Relaxed point defects in MgO2 (Pa-3)

Each is one defect in a periodic cell, named by the atoms that it adds and removes. Nearby atoms may have rearranged, and its site needn't be the most stable one. Unless it was free, the lattice is the bulk crystal's, which may come from another functional.

One O vacancy (Mg32O63, charge -1, atomic moments summing to 0.9 μB), loosely relaxed in r2SCAN:
95
Lattice="9.6684 0 0 0 9.6684 0 0 0 9.6684" pbc="T T T"
Mg 0.012 0.023 0.023
Mg 4.82 0.042 0.036
Mg 2.504 2.432 0.037
Mg 2.421 7.238 0.021
Mg 7.256 7.284 0.015
O 2.858 4.424 0.404
O 7.711 4.442 0.432
O 4.415 6.803 0.425
O 9.244 6.842 0.444
O 9.283 2.017 0.485
O 2.801 9.2 0.463
O 7.709 9.246 0.45
O 4.226 1.795 0.601
O 6.83 1.999 1.995
O 0.398 4.445 1.979
O 5.24 4.368 1.985
O 1.989 6.793 2.001
O 6.823 6.827 2
O 5.29 9.201 2.024
O 0.492 9.3 2.012
Mg 7.261 0.027 2.426
Mg 2.48 0.136 2.431
Mg 4.755 2.359 2.357
Mg 2.385 4.699 2.396
Mg 7.245 4.821 2.408
Mg 4.813 7.233 2.416
Mg 0.029 7.277 2.419
Mg 0.123 2.461 2.466
O 2.345 2.475 2.566
O 4.352 5.227 2.837
O 2.844 7.698 2.841
O 4.441 0.374 2.923
O 9.271 0.48 2.873
O 7.715 2.853 2.857
O 9.215 5.301 2.859
O 7.696 7.695 2.857
O 5.222 2.832 4.347
O 1.985 0.393 4.432
O 6.825 0.428 4.417
O 1.967 5.242 4.365
O 6.809 5.273 4.39
O 0.43 7.69 4.413
O 5.265 7.666 4.403
O 0.396 2.865 4.456
Mg 2.388 2.385 4.721
Mg 7.237 2.424 4.817
Mg 4.819 4.826 4.803
Mg 9.646 4.842 4.842
Mg 2.419 7.243 4.811
Mg 7.248 7.251 4.837
Mg 0.001 0.007 4.858
Mg 4.842 9.654 4.867
O 2.831 4.361 5.218
O 4.374 1.985 5.253
O 9.207 1.982 5.301
O 7.662 4.409 5.267
O 4.396 6.81 5.271
O 9.234 6.825 5.277
O 2.852 9.207 5.301
O 7.692 9.232 5.279
O 1.993 1.983 6.791
O 6.852 1.992 6.799
O 0.438 4.416 6.818
O 5.261 4.448 6.751
O 1.986 6.816 6.812
O 6.828 6.824 6.828
O 0.442 9.238 6.839
O 5.279 9.23 6.828
Mg 2.43 4.82 7.23
Mg 2.425 0.017 7.277
Mg 7.258 0.019 7.265
Mg 0.037 2.421 7.262
Mg 4.855 2.445 7.292
Mg 7.23 4.816 7.273
Mg 0.004 7.256 7.264
Mg 4.839 7.257 7.26
O 7.745 2.845 7.647
O 4.398 5.288 7.639
O 4.412 0.431 7.687
O 9.247 0.437 7.703
O 2.846 2.849 7.67
O 9.235 5.272 7.683
O 2.845 7.68 7.685
O 7.69 7.698 7.686
O 5.452 3.027 9.055
O 1.982 5.28 9.213
O 6.868 5.334 9.244
O 0.438 7.701 9.241
O 5.265 7.703 9.245
O 1.974 0.442 9.274
O 6.839 0.438 9.253
O 0.494 2.86 9.275
Mg 4.87 4.793 9.63
Mg 7.218 2.451 9.663
Mg 0.005 4.852 9.664

One interstitial Mg atom (Mg33O64, charge +2), loosely relaxed in r2SCAN:
97
Lattice="9.6684 0 0 0 9.6684 0 0 0 9.6684" pbc="T T T"
O 4.449 2.025 0.395
O 9.242 1.985 0.429
O 7.678 4.407 0.428
O 2.881 4.462 0.432
O 4.396 6.832 0.419
O 9.247 6.832 0.419
O 2.879 9.173 0.398
O 7.675 9.234 0.425
Mg 3.305 1.033 1.388
O 1.898 2.126 1.908
O 5.303 4.458 1.939
O 5.203 9.26 1.924
O 6.841 1.974 1.954
O 0.422 4.407 1.967
O 1.946 6.819 1.966
O 6.829 6.832 1.954
O 0.354 9.209 1.966
Mg 7.249 0.003 2.407
Mg 9.607 2.453 2.421
Mg 2.409 4.849 2.409
Mg 7.267 4.864 2.402
Mg 4.874 7.211 2.398
Mg 9.578 7.2 2.404
Mg 5.033 2.595 2.511
O 2.901 2.833 2.791
O 7.647 2.865 2.85
O 4.41 5.252 2.835
O 9.229 5.256 2.845
O 7.653 7.705 2.845
O 4.342 0.42 2.852
O 9.231 0.443 2.862
O 2.912 7.466 2.91
Mg 2.051 9.145 2.883
O 6.799 0.449 4.379
O 0.431 2.847 4.383
O 5.279 2.87 4.448
O 1.963 5.229 4.381
O 6.819 5.276 4.38
O 0.468 7.721 4.357
O 5.252 7.693 4.377
O 1.923 0.477 4.504
Mg 2.408 2.448 4.839
Mg 9.654 4.831 4.826
Mg 4.85 4.862 4.84
Mg 7.241 7.252 4.823
Mg 9.596 0.011 4.893
Mg 7.259 2.43 4.85
Mg 2.417 7.141 4.908
Mg 4.847 9.659 4.856
O 4.385 1.974 5.238
O 9.225 1.995 5.246
O 2.861 4.403 5.242
O 7.683 4.416 5.247
O 9.266 6.855 5.227
O 2.839 9.204 5.234
O 7.645 9.238 5.244
O 4.408 6.827 5.259
O 1.976 1.987 6.815
O 6.815 1.976 6.805
O 0.437 4.411 6.803
O 5.27 4.412 6.806
O 1.975 6.823 6.844
O 6.832 6.827 6.797
O 0.442 9.237 6.829
O 5.272 9.231 6.823
Mg 2.412 0.001 7.232
Mg 7.275 0.006 7.221
Mg 4.848 2.433 7.2
Mg 9.633 2.435 7.206
Mg 7.257 4.846 7.229
Mg 2.418 4.857 7.203
Mg 4.848 7.227 7.221
Mg 9.661 7.259 7.246
O 4.388 0.449 7.648
O 2.874 2.885 7.601
O 9.247 0.448 7.676
O 7.67 2.858 7.656
O 4.391 5.266 7.664
O 9.239 5.281 7.658
O 2.86 7.693 7.676
O 7.686 7.699 7.662
O 6.878 0.458 9.198
O 0.338 2.884 9.186
O 5.279 2.866 9.205
O 1.968 5.242 9.203
O 6.834 5.27 9.215
O 5.297 7.617 9.196
O 0.445 7.7 9.231
O 2.033 0.498 9.29
Mg 2.269 2.694 9.458
Mg 5.008 9.549 9.467
Mg 9.65 0.005 9.647
Mg 7.284 2.437 9.635
Mg 4.862 4.876 9.632
Mg 9.627 4.863 9.648
Mg 2.407 7.201 9.624
Mg 7.282 7.235 9.635

One interstitial Mg atom (Mg33O64, charge +1, atomic moments summing to 0.9 μB), loosely relaxed in r2SCAN:
97
Lattice="9.6684 0 0 0 9.6684 0 0 0 9.6684" pbc="T T T"
Mg 9.576 4.909 0.005
O 9.194 2.017 0.442
O 2.884 4.44 0.446
O 7.651 4.405 0.447
O 4.46 6.745 0.419
O 9.257 6.864 0.439
O 7.724 9.234 0.426
O 4.631 1.948 0.468
O 3.061 8.936 0.669
Mg 3.107 1.069 1.017
O 1.916 2.183 1.93
O 6.85 1.987 1.987
O 0.413 4.425 1.975
O 5.298 4.401 1.963
O 1.948 6.776 2.008
O 6.84 6.837 1.966
O 0.439 9.234 1.987
O 5.275 9.241 2.001
Mg 7.283 0.013 2.412
Mg 9.621 2.458 2.423
Mg 2.413 4.843 2.438
Mg 7.252 4.851 2.418
Mg 4.871 7.204 2.394
Mg 9.62 7.236 2.428
Mg 4.959 2.493 2.476
O 4.287 0.462 2.718
Mg 2.3 9.181 2.699
O 2.889 2.882 2.827
O 4.424 5.243 2.832
O 9.219 5.279 2.85
O 9.263 0.447 2.852
O 7.676 2.868 2.867
O 7.674 7.702 2.854
O 2.911 7.403 2.964
O 1.958 0.421 4.418
O 6.799 0.444 4.379
O 0.424 2.86 4.385
O 5.27 2.852 4.421
O 1.952 5.244 4.406
O 6.814 5.275 4.394
O 0.448 7.701 4.393
O 5.239 7.688 4.386
Mg 2.405 2.425 4.803
Mg 7.248 2.423 4.837
Mg 4.841 4.844 4.831
Mg 9.648 4.839 4.834
Mg 7.239 7.256 4.828
Mg 4.826 9.665 4.826
Mg 9.64 0.002 4.855
Mg 2.404 7.181 4.923
O 4.383 1.965 5.233
O 9.222 1.986 5.231
O 2.856 4.398 5.239
O 7.659 9.24 5.239
O 7.677 4.409 5.256
O 4.407 6.815 5.274
O 9.243 6.839 5.257
O 2.845 9.223 5.267
O 1.958 2.034 6.757
O 6.792 1.97 6.786
O 0.426 4.414 6.825
O 5.265 4.396 6.807
O 6.829 6.822 6.801
O 5.261 9.228 6.817
O 0.44 9.255 6.819
O 1.974 6.835 6.859
Mg 4.831 2.404 7.207
Mg 9.602 2.419 7.187
Mg 7.248 4.841 7.235
Mg 2.421 4.878 7.175
Mg 4.845 7.231 7.233
Mg 7.253 9.667 7.218
Mg 2.396 0.059 7.324
Mg 9.662 7.28 7.251
O 9.208 0.445 7.65
O 7.649 2.845 7.642
O 2.864 2.919 7.551
O 4.408 0.419 7.705
O 4.391 5.255 7.667
O 9.228 5.299 7.667
O 2.856 7.702 7.699
O 7.683 7.693 7.666
O 6.883 0.426 9.206
O 1.917 0.795 9.174
O 5.287 2.846 9.184
O 0.167 2.964 9.161
O 1.96 5.206 9.207
O 6.835 5.276 9.219
O 5.323 7.569 9.2
O 0.468 7.705 9.238
Mg 2.065 2.824 9.339
Mg 0.065 0.058 9.633
Mg 7.257 2.422 9.641
Mg 4.877 4.822 9.64
Mg 7.295 7.244 9.648
Mg 5.018 9.479 9.575
Mg 2.441 7.189 9.662

One interstitial O atom (Mg32O65, charge -2), loosely relaxed in r2SCAN:
97
Lattice="9.6684 0 0 0 9.6684 0 0 0 9.6684" pbc="T T T"
Mg 4.814 0.013 0.01
Mg 7.021 2.431 0.019
Mg 7.267 7.333 0.038
O 9.161 1.987 0.446
O 2.813 4.406 0.422
O 4.38 6.804 0.432
O 2.785 9.199 0.426
O 7.716 4.464 0.524
O 9.246 6.83 0.465
O 7.699 9.238 0.482
O 5.056 1.832 0.77
O 1.957 1.981 1.988
O 0.42 4.403 1.996
O 5.237 4.392 2.004
O 1.958 6.816 1.978
O 6.818 6.842 2.026
O 0.424 9.231 1.99
O 5.247 9.18 2.049
O 6.895 1.997 2.131
Mg 9.634 2.419 2.422
Mg 2.388 4.833 2.398
Mg 7.242 4.837 2.435
Mg 4.817 7.234 2.41
Mg 9.648 7.249 2.433
Mg 2.417 9.665 2.398
Mg 7.233 0.001 2.45
Mg 4.851 2.405 2.543
O 2.836 2.845 2.841
O 4.356 5.281 2.834
O 2.823 7.675 2.846
O 4.38 0.371 2.918
O 9.236 0.425 2.866
O 9.234 5.269 2.871
O 7.677 7.694 2.91
O 7.739 2.889 2.97
O 1.973 0.417 4.387
O 6.821 0.413 4.416
O 0.44 2.842 4.394
O 1.91 5.27 4.367
O 6.796 5.253 4.402
O 0.411 7.668 4.405
O 5.25 7.667 4.382
O 5.248 2.854 4.46
Mg 2.413 2.408 4.832
Mg 4.781 4.87 4.77
Mg 2.383 7.242 4.832
Mg 9.663 9.645 4.842
Mg 7.241 2.418 4.895
Mg 9.603 4.808 4.866
Mg 7.215 7.208 4.887
Mg 4.832 9.65 4.86
O 9.247 1.952 5.231
O 2.793 4.409 5.216
O 4.353 6.834 5.24
O 4.381 1.978 5.313
O 7.622 4.403 5.325
O 9.216 6.805 5.27
O 2.83 9.221 5.258
O 7.69 9.2 5.257
O 5.072 4.531 6.635
O 5.29 9.125 6.738
O 1.938 1.931 6.752
O 6.833 1.897 6.781
O 0.408 4.392 6.82
O 1.94 6.818 6.808
O 0.443 9.171 6.807
O 6.805 6.748 6.868
Mg 0.029 2.372 7.212
Mg 2.379 4.842 7.223
Mg 4.826 7.225 7.245
Mg 7.24 9.64 7.227
Mg 9.616 7.201 7.268
Mg 2.425 9.651 7.265
Mg 4.801 2.443 7.457
Mg 6.988 4.588 7.497
O 4.45 0.329 7.63
O 7.829 2.685 7.56
O 2.708 2.869 7.621
O 4.291 5.337 7.613
O 9.247 0.38 7.658
O 9.174 5.22 7.687
O 2.817 7.671 7.67
O 7.665 7.67 7.684
O 5.799 3.466 8.69
O 6.854 0.345 9.192
O 1.893 0.369 9.232
O 0.346 2.845 9.231
O 1.931 5.266 9.232
O 0.419 7.684 9.239
O 5.245 7.688 9.252
O 4.025 1.845 9.411
O 6.948 5.467 9.404
Mg 2.262 2.438 9.646
Mg 4.88 4.808 9.61
Mg 9.623 0.001 9.665
Mg 9.611 4.837 9.664
Mg 2.396 7.234 9.653

One interstitial O atom (Mg32O65, charge -4, atomic moments summing to 1.7 μB), loosely relaxed in r2SCAN:
97
Lattice="9.6684 0 0 0 9.6684 0 0 0 9.6684" pbc="T T T"
Mg 0.132 0.141 0.131
Mg 2.322 2.322 0.062
O 8.999 2.123 0.267
O 2.922 9.164 0.338
O 4.381 1.978 0.432
O 2.825 4.378 0.407
O 7.626 4.426 0.423
O 4.407 6.831 0.392
O 9.255 6.797 0.445
O 7.697 9.321 0.477
O 1.294 1.292 1.286
O 5.24 4.446 1.898
O 6.812 6.857 1.882
O 6.771 1.987 1.982
O 0.432 4.383 1.972
O 1.961 6.786 1.982
O 5.266 9.26 1.96
O 0.252 8.999 2.115
Mg 2.316 0.073 2.323
Mg 0.072 2.324 2.322
Mg 7.241 0.001 2.429
O 2.425 2.424 2.394
Mg 2.437 4.782 2.436
Mg 7.199 4.828 2.42
Mg 4.853 7.301 2.371
Mg 4.793 2.456 2.46
Mg 9.595 7.135 2.454
O 4.41 5.411 2.681
O 4.373 0.434 2.82
O 7.702 2.818 2.817
O 2.816 7.705 2.805
O 7.621 7.668 2.845
O 9.164 0.335 2.913
O 9.204 5.199 2.855
O 3.342 3.344 3.369
O 6.599 5.358 4.164
O 1.982 0.437 4.383
O 6.827 0.426 4.407
O 0.454 2.786 4.375
O 0.407 7.637 4.409
O 5.187 7.727 4.353
O 5.403 2.773 4.52
O 1.916 5.279 4.45
Mg 4.804 4.799 4.723
Mg 2.449 2.459 4.821
Mg 7.163 7.122 4.839
Mg 2.375 7.231 4.793
Mg 9.652 9.609 4.826
Mg 4.851 9.666 4.811
Mg 7.336 2.42 4.867
Mg 9.616 4.782 4.872
O 4.314 6.832 5.173
O 2.857 9.205 5.2
O 4.441 1.928 5.294
O 9.304 1.903 5.265
O 9.213 6.789 5.293
O 7.663 9.183 5.256
O 7.869 4.192 5.415
O 2.803 4.534 5.397
O 6.632 6.63 6.639
O 6.81 1.918 6.842
O 1.988 1.984 6.791
O 5.168 4.338 6.793
O 1.943 6.826 6.807
O 0.455 9.249 6.795
O 5.294 9.216 6.785
O 0.471 4.41 6.869
Mg 7.222 4.843 7.137
Mg 2.453 9.616 7.133
Mg 4.819 2.387 7.232
Mg 9.632 2.447 7.229
Mg 4.874 7.198 7.177
Mg 2.392 4.851 7.308
Mg 9.615 7.286 7.296
Mg 7.305 9.615 7.283
O 4.414 0.409 7.636
O 2.883 7.639 7.642
O 9.321 0.48 7.689
O 2.828 2.821 7.71
O 7.625 2.828 7.703
O 4.361 5.234 7.681
O 9.237 5.272 7.694
O 7.856 7.857 7.842
O 2.122 0.244 8.999
O 0.328 2.914 9.163
O 5.201 2.854 9.204
O 6.794 5.291 9.192
O 5.266 7.686 9.18
O 6.792 0.449 9.254
O 1.957 5.28 9.252
O 0.479 7.7 9.313
Mg 7.13 2.454 9.642
Mg 4.817 4.853 9.634
Mg 7.295 7.304 9.594
Mg 4.834 9.658 9.626
Mg 9.62 4.829 9.659
Mg 2.424 7.248 9.662

One interstitial O atom (Mg32O65, charge -1, atomic moments summing to 0.9 μB), loosely relaxed in r2SCAN:
97
Lattice="9.6684 0 0 0 9.6684 0 0 0 9.6684" pbc="T T T"
Mg 9.619 4.828 0.002
Mg 7.262 7.276 0.017
O 3.906 1.551 0.162
O 9.17 1.976 0.44
O 2.83 4.381 0.433
O 4.375 6.799 0.434
O 2.71 9.097 0.409
O 7.679 4.423 0.467
O 9.223 6.805 0.451
O 7.673 9.224 0.451
O 5.075 2.07 0.738
O 1.918 2.003 2.023
O 0.419 4.407 1.991
O 5.249 4.426 2.027
O 1.964 6.8 1.988
O 6.806 6.83 2.001
O 0.413 9.24 1.984
O 5.253 9.219 2.004
O 6.889 2.027 2.102
Mg 2.418 0.017 2.357
Mg 7.233 0.016 2.427
Mg 9.635 2.422 2.435
Mg 2.4 4.828 2.418
Mg 7.248 4.84 2.429
Mg 4.812 7.249 2.416
Mg 9.656 7.258 2.419
Mg 4.858 2.446 2.579
O 2.824 7.685 2.838
O 4.391 0.415 2.873
O 9.219 0.429 2.856
O 2.832 2.849 2.852
O 4.369 5.296 2.87
O 9.233 5.28 2.859
O 7.67 7.695 2.867
O 7.746 2.902 2.954
O 1.979 0.423 4.38
O 6.81 0.43 4.407
O 0.433 2.853 4.414
O 1.949 5.265 4.393
O 6.806 5.265 4.408
O 0.417 7.677 4.398
O 5.255 7.678 4.388
O 5.268 2.87 4.481
Mg 2.396 2.407 4.834
Mg 9.636 4.828 4.847
Mg 4.806 4.87 4.822
Mg 7.232 7.237 4.847
Mg 2.394 7.253 4.821
Mg 4.821 9.651 4.836
Mg 9.665 9.657 4.825
Mg 7.262 2.421 4.875
O 2.824 4.399 5.246
O 4.38 1.976 5.286
O 9.243 1.964 5.256
O 7.656 4.416 5.302
O 4.371 6.837 5.251
O 9.218 6.815 5.26
O 2.833 9.232 5.261
O 7.681 9.223 5.254
O 5.195 4.475 6.734
O 6.825 1.946 6.795
O 1.956 1.953 6.795
O 0.417 4.392 6.818
O 1.954 6.805 6.799
O 6.809 6.787 6.829
O 0.422 9.204 6.804
O 5.271 9.179 6.763
Mg 0.001 2.388 7.226
Mg 2.398 4.831 7.231
Mg 4.822 7.236 7.232
Mg 9.634 7.226 7.246
Mg 7.236 9.651 7.227
Mg 4.797 2.408 7.292
Mg 7.163 4.755 7.332
Mg 2.407 9.646 7.268
O 7.755 2.786 7.61
O 4.349 5.308 7.639
O 4.423 0.368 7.66
O 9.224 0.404 7.664
O 2.78 2.858 7.657
O 9.205 5.242 7.682
O 2.823 7.657 7.671
O 7.666 7.677 7.677
O 5.561 3.248 8.841
O 1.889 0.345 9.223
O 6.815 0.367 9.2
O 0.343 2.845 9.226
O 1.947 5.224 9.23
O 5.257 7.634 9.228
O 0.393 7.656 9.222
O 6.889 5.368 9.291
Mg 7.134 2.417 9.649
Mg 2.365 7.187 9.647
Mg 2.256 2.435 9.653
Mg 4.854 4.833 9.651
Mg 4.812 9.56 9.656
Mg 9.624 9.646 9.663

One interstitial O atom (Mg32O65, charge -3, atomic moments summing to 0.9 μB), loosely relaxed in r2SCAN:
97
Lattice="9.6684 0 0 0 9.6684 0 0 0 9.6684" pbc="T T T"
Mg 0.137 0.139 0.134
Mg 2.331 2.325 0.063
O 9.008 2.118 0.248
O 2.918 9.167 0.341
O 4.386 1.981 0.43
O 2.826 4.383 0.417
O 7.637 4.418 0.399
O 4.401 6.822 0.399
O 9.252 6.796 0.447
O 7.698 9.317 0.471
O 1.307 1.309 1.307
O 5.286 4.447 1.92
O 6.819 6.814 1.934
O 6.78 1.99 1.976
O 0.431 4.388 1.976
O 1.978 6.781 1.986
O 5.272 9.259 1.957
O 0.248 9.011 2.113
Mg 2.321 0.063 2.328
Mg 0.062 2.333 2.32
O 2.416 2.424 2.411
Mg 2.456 4.791 2.441
Mg 7.233 4.805 2.379
Mg 9.612 7.142 2.45
Mg 4.842 7.313 2.362
Mg 7.246 9.663 2.42
Mg 4.791 2.446 2.455
O 4.378 0.424 2.824
O 7.703 2.817 2.822
O 4.52 5.412 2.764
O 2.822 7.706 2.812
O 9.164 0.346 2.916
O 9.202 5.207 2.853
O 7.631 7.646 2.877
O 3.372 3.374 3.373
O 6.79 5.171 4.329
O 1.977 0.435 4.384
O 6.819 0.405 4.399
O 0.421 2.827 4.377
O 1.921 5.289 4.443
O 0.401 7.64 4.413
O 5.223 7.68 4.354
O 5.409 2.768 4.519
Mg 4.744 4.747 4.743
Mg 7.309 2.367 4.84
Mg 2.443 2.459 4.793
Mg 9.643 4.815 4.843
Mg 2.38 7.235 4.801
Mg 4.845 9.646 4.809
Mg 9.654 9.63 4.83
Mg 7.19 7.188 4.866
O 7.677 4.359 5.22
O 4.33 6.794 5.166
O 2.854 9.205 5.201
O 4.445 1.925 5.287
O 9.254 1.962 5.272
O 9.207 6.79 5.294
O 7.672 9.2 5.266
O 2.766 4.522 5.407
O 6.625 6.627 6.622
O 6.812 1.938 6.817
O 1.988 1.98 6.779
O 5.168 4.332 6.789
O 0.4 4.404 6.817
O 1.935 6.822 6.81
O 5.295 9.21 6.784
O 0.448 9.256 6.792
Mg 2.452 9.615 7.138
Mg 4.802 2.383 7.233
Mg 9.66 2.425 7.245
Mg 7.184 4.872 7.188
Mg 4.869 7.193 7.183
Mg 2.363 4.846 7.308
Mg 9.615 7.297 7.299
Mg 7.3 9.617 7.292
O 4.415 0.405 7.635
O 7.642 2.882 7.63
O 2.879 7.635 7.639
O 9.314 0.477 7.695
O 2.813 2.827 7.703
O 4.356 5.225 7.676
O 9.196 5.271 7.671
O 7.842 7.845 7.841
O 2.114 0.251 9.007
O 0.344 2.919 9.163
O 5.206 2.857 9.201
O 6.786 5.298 9.205
O 5.268 7.675 9.194
O 6.794 0.451 9.252
O 1.957 5.277 9.253
O 0.472 7.699 9.313
Mg 7.14 2.454 9.612
Mg 4.811 4.848 9.642
Mg 7.293 7.304 9.614
Mg 4.832 9.657 9.625
Mg 9.626 4.835 9.653
Mg 2.422 7.25 9.658

One interstitial O atom (Mg32O65, charge -5, atomic moments summing to 0.9 μB), loosely relaxed in r2SCAN:
97
Lattice="9.6684 0 0 0 9.6684 0 0 0 9.6684" pbc="T T T"
Mg 2.291 2.334 0.004
Mg 7.096 2.436 0.043
Mg 0.12 0.177 0.099
O 8.982 2.138 0.278
O 2.911 9.169 0.333
O 4.347 1.966 0.439
O 2.822 4.369 0.4
O 7.614 4.432 0.445
O 4.415 6.837 0.391
O 9.26 6.803 0.44
O 7.698 9.32 0.484
O 1.3 1.319 1.266
O 6.821 6.884 1.844
O 5.214 4.43 1.888
O 6.752 1.974 2.014
O 0.432 4.381 1.963
O 1.959 6.782 1.981
O 5.261 9.253 1.963
O 0.268 8.992 2.078
Mg 2.311 0.086 2.306
Mg 0.07 2.324 2.315
O 2.457 2.443 2.385
Mg 2.422 4.754 2.435
Mg 9.595 7.127 2.442
Mg 4.878 7.277 2.393
Mg 7.24 9.661 2.437
Mg 4.767 2.453 2.469
Mg 7.168 4.852 2.455
O 4.352 5.403 2.621
O 4.367 0.428 2.82
O 7.7 2.817 2.819
O 2.818 7.703 2.8
O 7.626 7.676 2.824
O 9.174 0.315 2.887
O 9.202 5.188 2.862
O 3.336 3.336 3.404
O 6.571 5.38 4.138
O 0.49 2.744 4.327
O 1.997 0.425 4.365
O 6.831 0.426 4.408
O 0.415 7.612 4.393
O 5.171 7.758 4.361
O 5.409 2.773 4.534
O 1.917 5.277 4.456
Mg 4.845 4.824 4.694
Mg 4.853 0.01 4.817
Mg 2.445 2.455 4.848
Mg 7.139 7.069 4.807
Mg 2.382 7.224 4.789
Mg 9.664 9.558 4.8
Mg 7.36 2.441 4.88
Mg 9.606 4.762 4.903
O 9.368 1.792 5.164
O 4.314 6.848 5.179
O 2.862 9.199 5.199
O 7.659 9.163 5.247
O 4.439 1.922 5.305
O 9.212 6.786 5.292
O 2.831 4.557 5.399
O 8.148 3.921 5.714
O 6.65 6.616 6.641
O 1.967 2.012 6.788
O 5.168 4.342 6.793
O 1.96 6.857 6.81
O 5.291 9.215 6.788
O 0.444 9.259 6.788
O 6.766 1.883 6.87
O 0.585 4.515 6.943
Mg 9.418 2.637 7.055
Mg 7.242 4.811 7.116
Mg 2.431 9.642 7.12
Mg 4.823 2.388 7.239
Mg 4.892 7.206 7.171
Mg 2.45 4.883 7.323
Mg 9.615 7.299 7.298
Mg 7.311 9.626 7.282
O 4.404 0.403 7.637
O 9.309 0.531 7.646
O 2.9 7.668 7.644
O 2.84 2.827 7.698
O 4.39 5.252 7.694
O 9.278 5.324 7.73
O 7.491 2.764 7.826
O 7.859 7.877 7.842
O 2.112 0.244 8.991
O 0.272 2.914 9.105
O 5.178 2.843 9.222
O 6.796 5.292 9.195
O 5.269 7.692 9.174
O 6.776 0.437 9.272
O 1.967 5.296 9.262
O 0.483 7.711 9.314
Mg 4.821 4.852 9.64
Mg 7.303 7.307 9.579
Mg 4.823 9.655 9.627
Mg 9.617 4.826 9.655
Mg 2.427 7.253 9.667

One interstitial O atom (Mg32O65, charge +1, atomic moments summing to 0.9 μB), loosely relaxed in r2SCAN:
97
Lattice="9.6684 0 0 0 9.6684 0 0 0 9.6684" pbc="T T T"
Mg 4.929 0.012 0.016
Mg 7.192 2.464 0.007
Mg 4.853 4.848 0.007
Mg 9.622 4.905 0.037
Mg 2.424 7.162 0.005
Mg 7.217 7.235 0.007
Mg 9.443 9.628 0.02
Mg 2.444 2.624 0.074
O 4.369 1.98 0.443
O 4.432 6.807 0.43
O 9.167 2.079 0.465
O 7.661 4.424 0.454
O 2.864 4.506 0.479
O 9.214 6.866 0.45
O 7.573 9.223 0.47
O 3.046 9.075 0.56
O 1.998 2.041 2.015
O 6.809 1.996 1.992
O 0.427 4.431 1.999
O 5.25 4.409 1.994
O 1.965 6.833 1.993
O 6.813 6.827 1.994
O 0.405 9.234 1.984
O 5.27 9.255 2.013
Mg 4.823 2.433 2.444
Mg 7.231 4.846 2.445
Mg 4.831 7.262 2.429
Mg 9.651 7.254 2.446
Mg 2.388 0.032 2.462
Mg 7.23 0.017 2.461
Mg 9.664 2.459 2.457
Mg 2.409 4.869 2.47
O 4.384 0.452 2.849
O 9.235 0.453 2.837
O 2.851 2.894 2.895
O 7.669 2.86 2.862
O 4.4 5.283 2.863
O 9.223 5.279 2.873
O 2.834 7.696 2.851
O 7.672 7.699 2.856
O 1.961 0.455 4.415
O 6.817 0.451 4.419
O 5.26 2.849 4.424
O 0.428 2.855 4.431
O 1.966 5.266 4.43
O 6.812 5.269 4.421
O 0.427 7.694 4.417
O 5.266 7.686 4.407
Mg 4.846 0.007 4.807
Mg 9.648 0.004 4.847
Mg 4.832 4.839 4.843
Mg 2.41 7.231 4.818
Mg 7.245 7.248 4.837
Mg 2.411 2.441 4.855
Mg 7.244 2.431 4.854
Mg 9.655 4.84 4.861
O 2.865 9.216 5.183
O 4.389 1.982 5.28
O 9.228 1.984 5.284
O 2.848 4.41 5.281
O 7.68 4.405 5.279
O 4.393 6.824 5.264
O 9.229 6.831 5.28
O 7.677 9.233 5.261
O 1.988 1.968 6.848
O 6.805 1.986 6.835
O 0.421 4.392 6.847
O 5.259 4.403 6.829
O 1.975 6.808 6.808
O 6.824 6.816 6.826
O 0.441 9.242 6.845
O 5.251 9.226 6.804
Mg 2.468 9.632 7.067
Mg 4.824 2.43 7.248
Mg 2.408 4.829 7.24
Mg 4.846 7.222 7.238
Mg 7.231 9.662 7.221
Mg 9.657 2.399 7.269
Mg 7.252 4.832 7.252
Mg 9.658 7.255 7.257
O 4.413 0.422 7.676
O 9.187 0.414 7.668
O 2.84 2.842 7.716
O 7.669 2.847 7.7
O 4.39 5.257 7.696
O 9.236 5.272 7.704
O 2.862 7.646 7.658
O 7.674 7.688 7.696
O 2.329 9.589 9.105
O 6.831 0.466 9.217
O 5.223 2.851 9.241
O 1.951 5.25 9.229
O 6.812 5.269 9.234
O 5.255 7.678 9.221
O 0.324 2.926 9.283
O 0.431 7.71 9.254
O 1.479 0.921 9.475
